Relaxed surfaces of CuAl2O4 (Fd-3m)

Miller indices refer to the conventional cell with roughly a = 8.1 Å. A slab's termination, or an adsorbate's site, needn't be the most stable one. Unless it was free, the lattice is the bulk crystal's, which may come from another functional.

A (100) slab (24 Al, 12 Cu and 48 O atoms, net moment 0.3 μB), relaxed in r2SCAN with the first 28 atoms held:
84
Lattice="5.7256 0 0 0 11.1536 0 0 0 25.6414" pbc="T T F"
O 0.157 0.016 11.194
O 2.706 0.016 11.194
O 0.157 5.593 11.194
O 2.706 5.593 11.194
Al 1.431 1.411 11.365
Al 1.431 4.199 11.365
Al 1.431 6.987 11.365
Al 1.431 9.776 11.365
O 0.157 2.805 11.536
O 2.706 2.805 11.536
O 0.157 8.382 11.536
O 2.706 8.382 11.536
Cu 4.294 0.004 12.407
Cu 4.294 5.581 12.407
O 1.431 1.519 13.286
O 1.431 4.074 13.296
O 1.431 7.096 13.286
O 1.431 9.651 13.296
Al 0 2.788 13.427
Al 2.863 2.788 13.427
Al 0 8.365 13.427
Al 2.863 8.365 13.427
O 4.294 1.503 13.558
O 4.294 4.058 13.568
O 4.294 7.079 13.558
O 4.294 9.634 13.568
Cu 1.431 5.572 14.447
Cu 1.431 11.149 14.447
O 3.11 2.841 7.236
O 5.478 2.841 7.236
O 3.11 8.418 7.236
O 5.478 8.418 7.236
O 3.075 0.057 7.441
O 5.513 0.057 7.441
O 3.075 5.633 7.441
O 5.513 5.633 7.441
Al 4.294 1.447 7.455
Al 4.294 4.239 7.453
Al 4.294 7.024 7.455
Al 4.294 9.815 7.453
Cu 1.431 2.829 8.005
Cu 1.431 8.406 8.005
Al 0.042 0.032 9.286
Al 2.82 0.032 9.286
O 4.294 1.308 9.312
O 4.294 4.367 9.295
Al 0.042 5.609 9.286
Al 2.82 5.609 9.286
O 4.294 6.885 9.312
O 4.294 9.944 9.295
O 1.431 1.324 9.42
O 1.431 4.31 9.412
O 1.431 6.901 9.42
O 1.431 9.887 9.412
Cu 4.294 2.816 10.385
Cu 4.294 8.393 10.385
O 3.008 2.754 15.337
O 5.58 2.754 15.337
O 3.008 8.332 15.337
O 5.58 8.332 15.337
Al 4.294 1.368 15.367
Al 4.294 6.946 15.368
Al 4.294 4.138 15.496
Al 4.294 9.714 15.496
O 3.062 0.024 15.716
O 5.526 0.024 15.716
O 3.062 5.601 15.717
O 5.526 5.601 15.717
Cu 1.431 2.585 16.766
Cu 1.431 8.162 16.766
O 4.294 4.119 17.381
O 4.294 9.694 17.381
Al 0.04 5.393 17.558
Al 2.823 5.393 17.558
Al 0.04 10.969 17.558
Al 2.823 10.969 17.558
O 1.431 4.203 17.701
O 1.431 9.781 17.7
O 1.431 1.003 17.799
O 1.431 6.579 17.799
Cu 4.294 2.445 18.022
Cu 4.294 8.027 18.034
O 4.294 0.69 18.27
O 4.294 6.271 18.268

A (210) slab (48 Al, 24 Cu and 96 O atoms, net moment 1.2 μB), relaxed in r2SCAN:
168
Lattice="9.784 0 0 3.5612 14.7244 0 0 0 25.1083" pbc="T T F"
O 8.519 5.796 6.71
O 3.16 5.456 6.829
O 3.903 2.416 7.103
Al 2.947 3.857 7.263
Al 9.322 7.021 7.57
O 6.853 12.303 7.601
O 5.887 4.462 7.667
Cu 4.634 6.109 7.756
O 10.569 8.359 7.753
O 5.445 10.147 7.786
O 6.621 1.451 7.857
Al 5.472 2.751 7.888
Al 7.605 4.915 7.861
O 1.768 0.629 8.048
O 11.251 11.372 7.998
Cu 11.927 13.078 8.007
O 3.323 8.314 8.076
O 8.095 8.141 8.186
Al 6.199 13.745 8.236
O 8.375 3.4 8.301
Al 11.988 9.753 8.309
Cu 2.12 6.945 8.594
Cu 6.909 10.777 8.615
Cu 9.433 14.54 8.564
Al 3.107 1.649 8.833
O 12.413 14.689 8.818
Al 8.124 1.699 8.863
O 2.414 3.46 8.879
O 10.221 6.085 8.928
Al 4.753 8.918 9.042
O 7.54 14.704 9.012
O 5.491 7.174 9.057
Al 9.367 9.103 9.052
O 8.771 10.758 9.072
O 3.694 10.405 9.21
Cu 9.98 3.981 9.361
O 4.673 2.601 9.528
O 7.722 5.849 9.473
Al 0.735 0.469 9.646
Al 7.194 7.635 9.709
Al 10.364 11.51 9.69
O 10.952 9.701 9.843
O 5.201 13.539 9.768
O 9.679 2.119 9.889
O 6.438 9.393 9.891
O 9.92 13.333 9.901
O 3.219 5.85 10.008
Al 3.8 4.098 10.084
Cu 4.17 11.918 10.086
O 2.323 1.165 10.493
O 7.41 1.198 10.533
O 8.885 8.1 10.514
O 12.082 12.321 10.612
Al 11.542 14.094 10.628
Cu 7.198 4.586 10.692
Al 9.723 6.499 10.736
Al 6.698 14.213 10.803
O 5.365 4.854 10.869
Al 4.767 6.669 10.857
O 4.212 8.436 10.863
O 7.416 12.537 10.899
O 10.459 4.799 11.064
Cu 2.372 8.872 11.174
O 9.564 0.083 11.306
Cu 5.609 1.626 11.251
O 6.394 7.455 11.469
Al 8.885 1.837 11.599
O 11.198 7.179 11.617
O 9.883 11.399 11.556
Al 9.026 13.058 11.597
O 3.218 3.855 11.748
Al 5.76 9.243 11.662
O 5.092 11.03 11.699
O 4.628 0.087 11.794
Al 2.315 5.535 11.819
O 8.122 3.518 11.856
Cu 8.992 9.645 12.043
Cu 2.336 2.098 12.184
O 10.725 13.647 12.291
Al 6.582 11.938 12.406
Al 11.499 11.893 12.365
O 3.971 6.144 12.472
O 8.966 6.214 12.505
O 5.97 13.831 12.496
O 7.249 10.102 12.619
O 2.51 10.215 12.584
O 10.301 2.489 12.652
Al 9.699 4.389 12.732
O 5.539 2.692 12.828
Al 4.735 4.464 12.751
Cu 4.154 14.265 12.957
Cu 7.229 6.677 13.14
O 8.084 1.518 13.349
Al 4.153 10.79 13.306
O 3.259 12.477 13.348
O 8.156 12.799 13.277
O 1.379 5.316 13.398
Al 10.458 7.067 13.43
O 5.016 9.098 13.448
Al 7.241 3.263 13.526
O 6.387 4.928 13.548
Al 7.389 14.492 13.54
O 9.838 8.904 13.631
O 3.141 1.515 13.825
Cu 10.652 14.713 13.875
O 5.783 11.503 14.049
O 8.847 3.796 14.237
Cu 4.042 7.395 14.16
O 2.204 7.946 14.151
O 10.887 11.485 14.221
Al 11.473 9.678 14.257
Al 9.586 2.136 14.352
Al 6.476 9.776 14.355
Al 4.712 2.254 14.491
O 4.14 4.002 14.482
Cu 9.037 11.737 14.481
O 5.301 0.418 14.596
O 0.619 0.456 14.644
O 7.432 8.265 14.619
Al 12.463 12.238 15.014
O 3.25 10.481 15.061
O 6.336 3.012 15.225
O 9.807 6.937 15.218
O 6.599 14.21 15.248
Cu 2.371 4.537 15.319
O 5.498 6.676 15.25
O 1.311 2.826 15.421
Al 5.937 4.84 15.44
O 3.185 6.201 15.445
Al 9.099 8.709 15.44
Al 2.202 1.158 15.496
O 11.597 13.719 15.597
O 8.617 10.487 15.734
Cu 6.306 12.339 15.751
Al 1.783 7.29 15.968
O 10.81 9.106 16.043
O 8.746 1.61 16.117
O 7.524 5.547 16.097
Al 7.005 7.22 16.088
O 6.034 10.222 16.17
O 4.076 12.853 16.213
O 3.865 1.646 16.316
Al 8.159 14.64 16.269
Al 13.18 14.669 16.294
Cu 9.385 5.396 16.372
Cu 6.857 1.794 16.551
Cu 4.325 9.393 16.572
O 1.35 5.549 16.695
Al 4.391 6.669 16.784
O 7.915 12.928 16.814
Al 10.086 2.566 16.924
O 8.199 8.213 16.973
O 1.168 0.954 17.094
Cu 4.296 3.294 17.094
O 4.976 5 17.09
O 3.108 7.968 17.094
Al 10.813 13.571 17.246
O 6.108 0.155 17.268
Al 8.685 11.426 17.313
O 5.708 7.973 17.38
Cu 11.646 10.145 17.365
O 9.331 3.977 17.524
Al 6.943 9.329 17.542
O 10.408 11.863 17.505
Al 3.55 12.433 17.825
O 12.394 13.88 18.017
O 3.389 10.814 18.22
O 7.709 10.561 18.428

A (100) slab (24 Al, 12 Cu and 48 O atoms, net moment 0.4 μB), relaxed in r2SCAN with the first 30 atoms held:
84
Lattice="5.7256 0 0 0 11.1536 0 0 0 26.5117" pbc="T T F"
Cu 4.294 2.817 11.194
Cu 4.294 8.394 11.194
O 0.157 0.016 12.064
O 2.706 0.016 12.064
O 0.157 5.593 12.064
O 2.706 5.593 12.064
Al 1.431 1.411 12.235
Al 1.431 4.199 12.235
Al 1.431 6.987 12.235
Al 1.431 9.776 12.235
O 0.157 2.805 12.407
O 2.706 2.805 12.407
O 0.157 8.382 12.407
O 2.706 8.382 12.407
Cu 4.294 0.004 13.277
Cu 4.294 5.581 13.277
O 1.431 1.519 14.156
O 1.431 4.074 14.167
O 1.431 7.096 14.156
O 1.431 9.651 14.167
Al 0 2.788 14.297
Al 2.863 2.788 14.297
Al 0 8.365 14.297
Al 2.863 8.365 14.297
O 4.294 1.503 14.428
O 4.294 4.058 14.438
O 4.294 7.079 14.428
O 4.294 9.634 14.438
Cu 1.431 5.572 15.318
Cu 1.431 11.149 15.318
Cu 1.431 0.017 7.553
O 3.105 2.835 8.044
O 5.484 2.835 8.044
O 3.105 8.368 8.044
O 5.484 8.368 8.044
O 3.127 0.025 8.113
O 5.461 0.025 8.113
Al 4.294 1.509 8.276
Al 4.294 4.224 8.3
O 3.068 5.602 8.312
O 5.521 5.602 8.312
Al 4.294 6.98 8.303
Al 4.294 9.694 8.274
Cu 1.431 2.921 8.828
Cu 1.431 8.284 8.831
O 4.294 1.239 10.075
O 4.294 9.966 10.071
Al 0.026 0.023 10.206
Al 2.837 0.023 10.206
O 1.431 1.287 10.238
O 4.294 4.339 10.161
Al 0.046 5.602 10.161
Al 2.817 5.602 10.161
O 4.294 6.864 10.165
O 1.431 9.91 10.233
O 1.431 4.306 10.287
O 1.431 6.89 10.283
Al 4.294 1.351 16.245
O 2.998 8.342 16.189
O 5.59 8.342 16.189
O 3.024 2.75 16.263
O 5.565 2.75 16.263
Al 4.294 4.155 16.335
O 3.039 5.535 16.418
O 5.549 5.535 16.418
Al 4.294 6.975 16.376
Al 4.294 9.706 16.409
O 3.047 0.021 16.515
O 5.541 0.021 16.515
Cu 1.431 8.347 17.522
Cu 1.431 2.714 17.751
Al 0.032 5.63 18.241
Al 2.831 5.63 18.241
O 4.294 6.76 18.247
O 4.294 9.791 18.233
O 4.294 4.374 18.377
Al 0.003 10.976 18.366
Al 2.86 10.976 18.366
O 1.431 1.034 18.531
O 1.431 4.437 18.474
O 1.431 6.784 18.486
O 1.431 9.844 18.586
O 4.294 0.896 18.921
Cu 4.294 2.665 18.904

A (311) slab (24 Al, 12 Cu and 48 O atoms, net moment 0.4 μB), relaxed in r2SCAN with the first 34 atoms held:
84
Lattice="5.7256 0 0 -2.8628 9.3558 0 0 0 28.8889" pbc="T T F"
Al 4.294 0.328 11.526
O -0.157 1.654 11.986
O 3.02 1.654 11.986
O 1.431 6.432 12.069
O -1.431 6.297 12.305
Cu 1.431 4.552 12.44
Al 4.294 2.831 12.755
Al 0 7.509 12.755
Al 2.863 7.509 12.755
Cu 1.431 1.109 13.07
O 1.431 8.721 13.204
O -1.431 8.586 13.441
O -0.157 4.007 13.523
O 3.02 4.007 13.523
Al -1.431 5.334 13.984
O -0.157 6.66 14.444
O 3.02 6.66 14.444
O 4.294 2.082 14.527
O 1.431 1.947 14.764
Cu 4.294 0.202 14.898
Al 0 3.159 15.213
Al 2.863 3.159 15.213
Al -1.431 7.837 15.213
Cu 1.431 6.115 15.528
O 4.294 4.371 15.662
O 1.431 4.236 15.899
O -2.706 9.013 15.981
O -0.157 9.013 15.981
Al 1.431 0.984 16.442
O 0.157 2.31 16.903
O 2.706 2.31 16.903
O -1.431 7.087 16.985
O 1.431 6.953 17.222
Cu -1.431 5.208 17.356
O 2.687 1.253 6.97
O -1.509 5.789 7.206
O 1.383 5.7 7.442
Cu 4.385 4.011 7.699
Al 1.675 2.158 7.985
Al -0.09 6.703 7.966
Al 2.846 6.741 7.953
Cu 3.736 0.345 8.142
O -1.473 7.916 8.26
O 0.243 3.19 8.384
O 1.382 7.921 8.482
O 2.784 3.446 8.605
Al 1.433 4.689 9.045
O 1.485 1.4 9.623
O 0.141 5.933 9.621
O 2.662 5.994 9.629
O 4.289 1.278 9.788
Cu -1.455 8.792 9.911
Al 0.008 2.439 10.279
Al 2.891 2.514 10.347
Al 1.405 7.178 10.322
Cu -1.481 5.461 10.647
O 1.4 3.671 10.669
O 4.323 3.542 10.948
O 2.695 8.356 11.047
O 0.15 8.36 11.056
Al -0.023 8.182 17.647
Al 2.846 8.206 17.644
Al 1.476 3.496 17.716
Cu 4.259 1.961 17.991
O 1.403 0.005 18.138
O 1.394 9.274 18.24
O 0.211 4.717 18.33
O 2.744 4.692 18.421
Al 1.477 6.003 18.922
O 0.174 7.315 19.387
O 2.655 7.427 19.418
O 1.465 2.787 19.519
O 4.534 2.673 19.711
Cu 1.215 0.855 20.009
Al 0.038 4.027 20.012
Al 1.35 8.661 19.964
Cu -1.458 6.728 20.133
Al 2.847 3.983 20.401
O 2.878 0.336 20.628
O 1.424 5.095 20.556
O -1.339 4.995 20.676
O 5.298 0.411 20.93
Al 3.984 1.63 21.097
O 3.133 2.921 21.803

A (110) slab (32 Al, 16 Cu and 64 O atoms), relaxed in r2SCAN with the first 56 atoms held:
112
Lattice="9.784 0 0 -3.14 9.4075 0 0 0 24.3937" pbc="T T F"
O 4.894 3.537 9.938
O -0.139 3.683 9.931
O -1.568 8.241 9.938
O 3.183 8.387 9.931
O 3.04 0.877 10.014
O 7.791 1.023 10.007
Cu -0.196 1.686 9.978
Al 6.342 2.28 9.972
Cu 3.096 2.874 9.967
Al 8.003 4.632 9.972
O 6.362 5.581 10.014
O 1.329 5.727 10.007
Cu 3.126 6.39 9.978
Al -0.12 6.984 9.972
Cu 6.418 7.578 9.967
Al 1.541 9.336 9.972
O 5.577 1.057 11.205
O -0.885 5.761 11.205
O 7.082 3.515 11.256
O 0.62 8.218 11.256
Al 0.613 4.614 11.403
Al 5.505 4.614 11.403
Al -0.957 9.318 11.403
Al 3.935 9.318 11.403
O 0.605 1.01 11.55
O 3.927 5.714 11.55
O 2.111 3.467 11.601
O 5.433 8.171 11.601
Cu 4.591 1.65 12.839
Al 1.345 2.244 12.834
Cu 7.883 2.838 12.828
O -0.104 3.501 12.799
O 4.647 3.647 12.792
Al 3.006 4.596 12.834
Cu -1.871 6.354 12.839
Al 4.667 6.948 12.834
Cu 1.421 7.542 12.828
O 3.218 8.205 12.799
O -1.815 8.351 12.792
Al 6.328 9.3 12.834
O 7.827 0.841 12.875
O 2.794 0.987 12.868
O 1.365 5.545 12.875
O 6.116 5.691 12.868
O 0.58 1.022 14.066
O 2.085 3.479 14.117
O 3.902 5.725 14.066
O 5.407 8.183 14.117
Al 0.507 4.578 14.264
Al 5.399 4.578 14.264
Al -1.063 9.282 14.264
Al 3.829 9.282 14.264
O 5.392 0.974 14.411
O -1.07 5.678 14.411
O 6.897 3.431 14.462
O 0.435 8.135 14.462
O 0.28 3.404 7.005
O 4.567 3.867 6.987
O 3.602 8.108 7.005
O -1.895 8.571 6.987
O 8.151 0.992 7.148
O 1.689 5.695 7.148
O 2.941 1.27 7.16
O 6.263 5.973 7.16
Al 9.614 0.083 7.438
Cu 4.651 2.052 7.381
Cu 8.319 2.868 7.384
Al 3.152 4.787 7.438
Cu -1.811 6.755 7.38
Cu 1.857 7.572 7.384
Al 1.605 2.362 7.46
Al 4.927 7.066 7.46
O 0.837 1.119 8.433
Al 5.649 4.667 8.449
O 4.159 5.822 8.433
Al -0.813 9.371 8.449
Al 7.13 0.006 8.458
O 2.25 3.668 8.453
Al 0.668 4.71 8.458
O 5.572 8.372 8.453
O 5.602 1.013 8.625
O 7.06 3.506 8.646
O -0.86 5.717 8.625
O 0.598 8.21 8.646
O 4.68 3.322 15.538
O -0.456 3.53 15.53
O -1.782 8.026 15.538
O 2.866 8.233 15.53
O 2.807 0.883 15.738
O 7.663 0.932 15.719
O 1.201 5.635 15.719
O 6.129 5.587 15.738
Al 6.177 2.164 15.765
Al 7.743 4.557 15.773
Al -0.285 6.868 15.765
Al 1.281 9.261 15.773
Cu -0.079 1.736 16.117
Cu 2.87 3.111 16.079
Cu 3.243 6.439 16.117
Cu 6.192 7.815 16.079
Al 0.428 4.453 16.847
Al 3.75 9.156 16.847
Al 5.258 4.463 16.855
Al -1.204 9.167 16.855
O 5.48 0.832 16.982
O 6.731 3.474 17.016
O -0.982 5.536 16.982
O 0.269 8.178 17.016
O 0.267 0.19 17.168
O 1.33 2.98 17.172
O 3.589 4.893 17.168
O 4.652 7.683 17.172

A (311) slab (48 Al, 24 Cu and 96 O atoms), relaxed in r2SCAN:
168
Lattice="9.784 0 0 3.3506 10.95 0 0 0 28.8889" pbc="T T F"
Al 5.969 5.504 7.464
O 0.955 1.24 7.624
O 7.41 6.372 7.596
O 5.82 0.82 7.7
O 6.642 3.965 7.686
O 8.939 8.88 7.65
O 1.649 3.927 7.819
O 2.256 6.828 7.767
O 4.459 6.088 7.909
Cu 10.319 7.578 7.909
O 3.336 9.506 7.879
Cu 9.033 1.544 8.247
Al 2.854 5.172 8.228
Al 3.747 7.804 8.264
Al 2.299 2.262 8.36
Cu 5.586 2.431 8.439
Al 8.115 4.871 8.444
Al 4.799 10.545 8.37
Cu 7.395 8.322 8.504
Al 9.715 10.308 8.508
O 2.961 0.567 8.698
O 3.879 3.339 8.799
O 5.525 8.725 8.786
O 8.946 3.291 9.009
O 9.614 5.751 9.023
O 7.939 0.29 9.14
O 10.721 8.84 9.265
Al 10.552 4.205 9.509
Al 12.271 9.711 9.625
O 2.404 5.111 9.982
O 3.432 8.064 10.049
O 1.71 2.671 10.054
O 4.085 10.532 10.065
Cu 4.01 0.243 10.206
O 7.47 5.041 10.159
O 8.247 7.89 10.332
O 9.146 10.545 10.294
O 6.558 2.383 10.351
Al 3.273 3.552 10.651
Al 4.94 8.983 10.681
Al 8.108 3.374 10.817
Cu 5.884 5.765 10.786
Al 8.954 6.157 10.765
Al 7.236 0.693 10.868
Al 9.812 8.869 10.895
Cu 0.761 1.316 11.096
Cu 2.416 6.763 11.082
O 9.651 4.405 11.184
O 11.36 9.925 11.327
O 4.01 1.985 11.407
O 4.79 4.4 11.427
O 6.468 9.851 11.373
O 8.708 1.708 11.511
O 10.382 7.141 11.511
O 5.67 7.467 11.464
Al 5.636 2.741 11.965
Al 7.34 8.247 11.963
O 7.293 3.528 12.521
O 2.585 3.816 12.47
O 8.15 6.553 12.472
O 4.267 9.261 12.492
O 6.495 1.138 12.579
O 8.964 8.949 12.563
O 1.619 1.058 12.739
O 3.315 6.556 12.765
Cu 10.555 4.159 12.921
Cu 12.243 9.664 12.98
Al 3.191 2.087 13.129
Al 5.735 10.285 13.119
Al 4.044 4.817 13.174
Al 4.855 7.596 13.199
Al 8.048 1.969 13.305
Al 9.718 7.384 13.28
Cu 7.317 5.232 13.546
O 4.717 3.112 13.595
O 6.436 8.597 13.584
Cu 8.968 10.707 13.552
O 3.836 0.395 13.754
O 5.519 5.924 13.823
O 8.878 0.412 14.037
O 9.553 2.859 14.007
O 10.568 5.826 13.987
O 11.231 8.3 13.987
Al 0.731 1.273 14.443
Al 2.407 6.748 14.443
O 2.368 2.134 14.848
O 3.367 5.195 14.898
O 4.03 7.669 14.899
O 5.044 10.637 14.878
O 7.41 2.151 15.132
O 9.079 7.571 15.063
Cu 5.628 2.789 15.334
O 8.161 4.899 15.302
Cu 7.28 8.264 15.339
O 9.88 10.383 15.291
Al 3.198 0.577 15.58
Al 4.88 6.111 15.606
Al 9.742 5.9 15.687
Al 10.554 8.678 15.712
Al 8.055 0.459 15.757
Al 8.862 3.21 15.767
Cu 2.354 3.832 15.905
Cu 4.042 9.336 15.965
O 9.627 1.487 16.146
O 11.283 6.94 16.12
O 4.751 1.407 16.306
O 5.634 4.546 16.323
O 10.331 4.234 16.394
O 6.447 6.943 16.415
O 12.013 9.68 16.415
O 7.303 9.968 16.364
Al 7.258 5.248 16.923
Al 8.961 10.754 16.92
O 2.538 0.838 17.374
O 8.929 6.029 17.422
O 4.215 6.354 17.375
O 7.237 0.56 17.479
O 8.129 3.645 17.512
O 9.808 9.096 17.458
O 3.237 3.57 17.559
O 4.946 9.09 17.702
Cu 0.702 1.229 17.79
Cu 2.398 6.732 17.803
Al 4.01 1.853 18.017
Al 4.785 4.626 17.991
Al 5.643 7.339 18.121
Cu 8.713 7.731 18.1
Al 6.489 10.122 18.068
Al 9.658 4.512 18.205
Al 11.324 9.944 18.235
O 4.687 0.162 18.533
O 5.452 2.95 18.591
O 6.35 5.606 18.554
Cu 7.236 2.302 18.68
O 7.127 8.455 18.727
O 10.513 2.963 18.821
O 11.166 5.431 18.837
O 12.887 10.825 18.832
O 12.193 8.385 18.904
Al 2.326 3.784 19.261
Al 4.045 9.29 19.377
O 3.877 4.655 19.621
O 3.308 2.255 19.746
O 4.983 7.745 19.862
O 5.651 10.205 19.877
O 9.072 4.771 20.1
O 10.718 10.157 20.087
O 8.286 1.979 20.187
Al 4.882 3.187 20.378
Cu 7.202 5.174 20.381
Al 6.482 8.624 20.441
Cu 5.662 0.114 20.452
Al 8.948 0.284 20.526
Al 9.798 2.95 20.516
Cu 2.213 1.002 20.638
Al 10.851 5.691 20.622
Al 11.743 8.323 20.658
O 1.478 3.989 21.007
Cu 4.279 5.918 20.977
O 10.138 7.407 20.977
O 2.558 6.667 21.119
O 3.164 9.568 21.067
O 5.428 1.726 21.186
O 5.659 4.616 21.235
O 7.956 9.531 21.199
O 0.508 1.305 21.263
O 7.187 7.124 21.29
Al 8.629 7.991 21.421
